Relaxed structures: F-43m CdS(110) on Pnma SnS(100)

3 cells of CdS(110) on 4 of SnS(100), with [1-10] along [010]; the film is strained by +0.7% and −4.4% in the plane and +1.5% along its normal. The learned potential PET-MAD placed the film on the substrate, for up to three pairs of terminations. DFT then relaxed up to 6 Å on each side of the interface, with the rest of the substrate held and the rest of the film rigid, and the same atoms of each slab alone.

The interface (33 Cd, 65 S and 32 Sn atoms), relaxed in r2SCAN+rVV10:
130
Lattice="3.9622 0 0 0 17.7036 0 0 0 57.6" pbc="T T F"
Sn 2.967 3.968 6.858
Sn 2.967 8.394 6.858
Sn 2.967 12.82 6.858
Sn 2.967 17.246 6.858
S 0.986 2.235 7.222
S 0.986 6.661 7.222
S 0.986 11.087 7.222
S 0.986 15.512 7.222
S 2.965 0.009 9.422
S 2.965 4.435 9.422
S 2.965 8.861 9.422
S 2.965 13.287 9.422
Sn 0.98 1.739 9.77
Sn 0.98 6.165 9.77
Sn 0.98 10.591 9.77
Sn 0.98 15.017 9.77
Sn 2.972 2.769 12.469
Sn 2.972 7.195 12.469
Sn 2.972 11.621 12.469
Sn 2.972 16.047 12.469
S 0.991 0.069 12.815
S 0.991 4.495 12.815
S 0.991 8.921 12.815
S 0.991 13.347 12.815
S 2.972 2.282 15.059
S 2.972 6.708 15.059
S 2.972 11.134 15.059
S 2.972 15.56 15.059
Sn 0.991 0.557 15.405
Sn 0.991 4.982 15.405
Sn 0.991 9.408 15.405
Sn 0.991 13.834 15.405
Sn 2.972 3.869 18.05
Sn 2.972 8.295 18.05
Sn 2.972 12.721 18.05
Sn 2.972 17.147 18.05
S 0.991 2.144 18.397
S 0.991 6.569 18.397
S 0.991 10.995 18.397
S 0.991 15.421 18.397
S 2.972 4.356 20.641
S 2.972 8.782 20.641
S 2.972 13.208 20.641
S 2.972 17.634 20.641
Sn 0.991 1.656 20.987
Sn 0.991 6.082 20.987
Sn 0.991 10.508 20.987
Sn 0.991 14.934 20.987
Sn 2.974 7.077 23.642
Sn 2.975 2.648 23.679
Sn 2.974 11.596 23.657
Sn 2.975 16.021 23.698
S 0.993 8.804 23.985
S 0.993 13.316 23.992
S 0.994 0.049 24.135
S 0.994 4.387 24.157
S 2.976 2.235 26.207
S 2.975 11.073 26.229
S 2.975 15.511 26.222
S 2.975 6.596 26.253
Sn 0.994 9.327 26.534
Sn 0.994 4.941 26.65
Sn 0.994 13.751 26.592
Sn 0.995 0.529 26.707
S 2.981 2.356 29.439
S 2.981 8.417 29.471
S 2.975 14.385 29.459
Cd 1 3.842 29.55
Cd 0.993 15.748 30.003
Cd 1 9.692 30.117
S 0.999 5.453 31.535
Cd 2.981 7.013 31.554
Cd 2.977 13.063 31.58
Cd 2.984 1.313 31.665
S 0.996 11.511 31.762
S 1.002 17.434 31.782
Cd 0.998 4.198 33.729
S 2.978 8.44 33.701
S 2.979 2.647 33.801
Cd 0.997 10.005 33.814
S 2.979 14.392 33.754
Cd 0.998 15.94 33.803
Cd 2.979 1.216 35.864
S 0.998 5.562 35.862
Cd 2.979 7.117 35.864
S 0.998 11.463 35.862
Cd 2.979 13.018 35.864
S 0.998 17.364 35.862
S 2.979 2.611 37.967
Cd 0.998 4.166 37.968
S 2.979 8.512 37.967
Cd 0.998 10.067 37.968
S 2.979 14.414 37.967
Cd 0.998 15.969 37.968
Cd 2.979 1.216 40.073
S 0.998 5.562 40.071
Cd 2.979 7.117 40.073
S 0.998 11.463 40.071
Cd 2.979 13.018 40.073
S 0.998 17.364 40.071
S 2.979 2.611 42.176
Cd 0.998 4.166 42.177
S 2.979 8.512 42.176
Cd 0.998 10.067 42.177
S 2.979 14.414 42.176
Cd 0.998 15.969 42.177
Cd 2.979 1.216 44.282
S 0.998 5.562 44.281
Cd 2.979 7.117 44.282
S 0.998 11.463 44.281
Cd 2.979 13.018 44.282
S 0.998 17.364 44.281
Cd 0.998 4.117 46.324
Cd 0.998 10.018 46.324
Cd 0.998 15.919 46.324
S 2.979 2.563 46.421
S 2.979 8.464 46.421
S 2.979 14.365 46.421
S 0.999 5.555 48.404
S 0.999 11.456 48.404
S 0.999 17.357 48.404
Cd 2.981 1.202 48.608
Cd 2.981 7.103 48.608
Cd 2.981 13.005 48.608
Cd 0.999 3.73 50.054
Cd 0.999 9.631 50.054
Cd 0.999 15.533 50.054
S 2.981 2.481 50.751
S 2.981 8.382 50.751
S 2.981 14.284 50.751

The strained slab of F-43m CdS(110) alone (33 Cd and 33 S atoms), relaxed in r2SCAN+rVV10:
66
Lattice="3.9622 0 0 0 17.7036 0 0 0 34.56" pbc="T T F"
S 2.976 2.491 6.601
S 2.976 8.391 6.602
S 2.976 14.293 6.602
Cd 0.994 3.74 7.298
Cd 0.994 9.64 7.298
Cd 0.995 15.542 7.298
Cd 2.977 1.213 8.744
Cd 2.976 7.112 8.744
Cd 2.977 13.014 8.745
S 0.995 5.563 8.948
S 0.995 11.465 8.948
S 0.995 17.367 8.947
S 2.975 2.572 10.932
S 2.975 8.472 10.932
S 2.975 14.374 10.933
Cd 0.994 4.126 11.027
Cd 0.994 10.027 11.027
Cd 0.994 15.928 11.027
Cd 2.975 1.224 13.072
S 0.993 5.571 13.071
Cd 2.975 7.126 13.072
S 0.993 11.472 13.071
Cd 2.975 13.027 13.072
S 0.993 17.373 13.071
S 2.974 2.62 15.175
Cd 0.994 4.175 15.177
S 2.974 8.521 15.175
Cd 0.994 10.076 15.177
S 2.974 14.423 15.175
Cd 0.994 15.977 15.177
Cd 2.975 1.224 17.281
S 0.993 5.571 17.28
Cd 2.975 7.126 17.281
S 0.993 11.472 17.28
Cd 2.975 13.027 17.281
S 0.993 17.373 17.28
S 2.974 2.62 19.384
Cd 0.994 4.175 19.386
S 2.974 8.521 19.384
Cd 0.994 10.076 19.386
S 2.974 14.423 19.384
Cd 0.994 15.977 19.386
Cd 2.975 1.224 21.49
S 0.993 5.571 21.489
Cd 2.975 7.126 21.49
S 0.993 11.472 21.489
Cd 2.975 13.027 21.49
S 0.993 17.373 21.489
Cd 0.994 4.126 23.532
Cd 0.994 10.027 23.532
Cd 0.994 15.928 23.532
S 2.975 2.572 23.629
S 2.975 8.473 23.629
S 2.975 14.374 23.629
S 0.995 5.564 25.612
S 0.995 11.465 25.612
S 0.995 17.366 25.612
Cd 2.977 1.211 25.817
Cd 2.977 7.112 25.817
Cd 2.977 13.014 25.817
Cd 0.995 3.739 27.262
Cd 0.995 9.64 27.262
Cd 0.995 15.541 27.262
S 2.976 2.49 27.959
S 2.976 8.391 27.959
S 2.976 14.293 27.959
